Relaxed point defects in Mg4Se3S (R3m)

Each is one defect in a periodic cell, named by the atoms that it adds and removes. Nearby atoms may have rearranged, and its site needn't be the most stable one. Unless it was free, the lattice is the bulk crystal's, which may come from another functional.

One interstitial K atom (KMg28S7Se21, charge +1), relaxed in r2SCAN+rVV10:
57
Lattice="-10.3502 -3.5854 0 -8.2802 7.1708 0 -2.07 -1.1951 -13.5403" pbc="T T T"
Mg -14.495 -1.212 -13.453
Mg -6.22 -1.193 -13.474
Mg -16.579 2.379 -13.482
Mg -12.416 2.395 -13.472
Mg -8.266 2.379 -13.519
Mg -10.377 -1.171 -13.433
Mg -20.67 2.399 -13.444
S -10.336 -3.561 -12.762
S -16.561 -0.007 -12.79
S -12.45 0.015 -12.759
S -8.285 0.002 -12.785
S -4.133 -0.015 -12.801
S -14.507 3.578 -12.821
S -10.326 3.579 -12.822
Mg -4.141 0.038 -10.374
Mg -14.537 3.559 -10.394
Mg -10.302 3.553 -10.392
Mg -10.347 -3.579 -10.326
Mg -16.567 0.002 -10.349
Mg -12.431 0.012 -10.324
Mg -8.273 -0.002 -10.346
Se -12.416 4.769 -9.651
Se -12.423 -2.384 -9.464
Se -8.274 -2.387 -9.46
Se -14.503 1.201 -9.458
Se -10.343 1.191 -9.464
Se -6.208 1.2 -9.465
Se -8.282 4.784 -9.463
Mg -12.423 4.774 -7.19
Mg -12.417 -2.359 -6.917
Mg -8.31 -2.406 -6.914
Mg -14.511 1.167 -6.912
Mg -10.322 1.175 -6.915
Mg -6.229 1.226 -6.916
Mg -8.251 4.778 -6.915
Se -14.496 -1.208 -6.009
Se -10.349 -1.195 -5.992
Se -6.261 -1.169 -6.039
Se -12.415 2.336 -6.037
Se -16.548 2.39 -6.005
Se -8.289 2.404 -6.001
Se -10.308 6.007 -6.038
K -12.426 4.783 -4.323
Mg -10.346 -1.199 -3.452
Mg -16.505 2.342 -3.459
Mg -4.198 2.354 -3.463
Mg -8.282 2.465 -3.453
Mg -6.479 -1.073 -3.322
Mg -12.397 2.108 -3.32
Mg -10.123 6.143 -3.319
Se -10.165 -3.526 -2.47
Se -12.45 -0.189 -2.475
Se -4.171 0.009 -2.508
Se -8.432 0.133 -2.46
Se -14.493 3.562 -2.513
Se -10.338 3.61 -2.506
Se -6.202 3.576 -2.543

One interstitial K atom (KMg28S7Se21, charge -1), relaxed in r2SCAN+rVV10:
57
Lattice="-10.3502 -3.5854 0 -8.2802 7.1708 0 -2.07 -1.1951 -13.5403" pbc="T T T"
Mg -12.162 -4.275 -13.466
Mg -10.276 -1.008 -13.504
Mg -16.727 2.368 -13.463
Mg -8.131 2.588 -13.514
Mg -6.466 -1.091 -13.427
S -4.224 -0.055 -12.75
S -14.817 3.696 -12.752
S -10.166 -3.271 -12.657
S -12.497 -0.483 -12.714
S -16.38 0.028 -12.735
S -8.333 0.25 -12.697
S -9.587 4.25 -12.708
Mg -12.853 1.909 -12.576
Mg -10.771 3.291 -10.779
Mg -16.638 0.001 -10.284
Mg -12.357 0.005 -10.272
Mg -4.106 0.011 -10.289
Mg -14.359 3.529 -10.34
Mg -10.306 -3.677 -10.234
Mg -8.273 -0.056 -10.237
Se -8.201 -2.46 -9.387
Se -12.375 -2.41 -9.398
Se -14.518 1.13 -9.402
Se -6.192 1.174 -9.42
Se -8.394 4.677 -9.436
Se -12.391 4.824 -9.401
Se -10.284 1.151 -9.343
Mg -12.406 -2.412 -6.869
Mg -8.26 -2.419 -6.853
Mg -6.214 1.144 -6.873
Mg -14.519 1.161 -6.863
Mg -12.426 4.747 -6.887
Mg -8.251 4.725 -6.939
Mg -10.335 1.201 -6.832
Se -14.49 -1.243 -5.986
Se -10.336 -1.208 -5.981
Se -16.578 2.365 -5.952
Se -12.448 2.362 -5.975
Se -10.332 5.939 -6.04
Se -6.193 -1.228 -5.929
Se -8.25 2.366 -5.948
Mg -10.371 5.862 -3.555
Mg -10.364 -1.178 -3.446
Mg -6.218 -1.244 -3.373
Mg -4.174 2.317 -3.442
Mg -16.619 2.362 -3.397
Mg -12.491 2.35 -3.418
Mg -8.306 2.369 -3.403
Se -12.471 -0.054 -2.568
Se -10.406 3.468 -2.56
Se -10.399 -3.547 -2.537
Se -4.125 -0.061 -2.485
Se -8.276 -0.02 -2.516
Se -14.559 3.541 -2.497
Se -6.21 3.548 -2.53
K -10.115 5.587 -0.463
Mg -12.496 -0.142 -0.016

One interstitial K atom (KMg28S7Se21, atomic moments summing to 0.3 μB), relaxed in r2SCAN+rVV10:
57
Lattice="-10.3502 -3.5854 0 -8.2802 7.1708 0 -2.07 -1.1951 -13.5403" pbc="T T T"
Mg -12.154 -4.393 -13.469
Mg -10.273 -1.04 -13.527
Mg -16.705 2.384 -13.505
Mg -8.123 2.562 -13.531
Mg -6.439 -1.058 -13.448
S -4.194 -0.065 -12.762
S -16.368 0.044 -12.769
S -10.19 -3.323 -12.673
S -12.478 -0.434 -12.686
S -8.332 0.226 -12.715
S -14.817 3.705 -12.689
S -9.705 4.098 -12.671
Mg -13.073 1.874 -12.631
Mg -10.378 3.565 -10.439
Mg -16.57 -0.006 -10.325
Mg -8.295 0.021 -10.264
Mg -4.134 -0.006 -10.309
Mg -14.508 3.613 -10.256
Mg -10.306 -3.621 -10.246
Mg -12.37 -0.085 -10.244
Se -14.476 1.172 -9.463
Se -12.404 -2.462 -9.38
Se -10.349 1.21 -9.404
Se -6.195 1.192 -9.434
Se -8.269 4.74 -9.389
Se -12.411 4.785 -9.448
Se -8.277 -2.357 -9.347
Mg -14.51 1.163 -6.89
Mg -10.347 1.201 -6.855
Mg -6.211 1.157 -6.876
Mg -12.435 4.743 -6.906
Mg -8.233 4.732 -6.867
Mg -12.413 -2.417 -6.843
Mg -8.275 -2.394 -6.804
Se -10.339 5.924 -6.058
Se -14.495 -1.228 -5.997
Se -10.357 -1.195 -5.975
Se -6.183 -1.216 -5.95
Se -16.552 2.376 -5.958
Se -12.449 2.364 -6.008
Se -8.262 2.356 -5.962
Mg -10.377 5.824 -3.569
Mg -12.487 2.326 -3.452
Mg -10.364 -1.21 -3.433
Mg -6.207 -1.244 -3.393
Mg -16.596 2.349 -3.403
Mg -8.316 2.347 -3.404
Mg -4.174 2.313 -3.446
Se -12.464 -0.068 -2.571
Se -10.393 -3.595 -2.535
Se -4.116 -0.072 -2.49
Se -8.275 -0.044 -2.524
Se -10.421 3.438 -2.549
Se -14.536 3.54 -2.515
Se -6.218 3.537 -2.539
K -10.161 5.566 -0.488
Mg -12.467 -0.155 -0.032
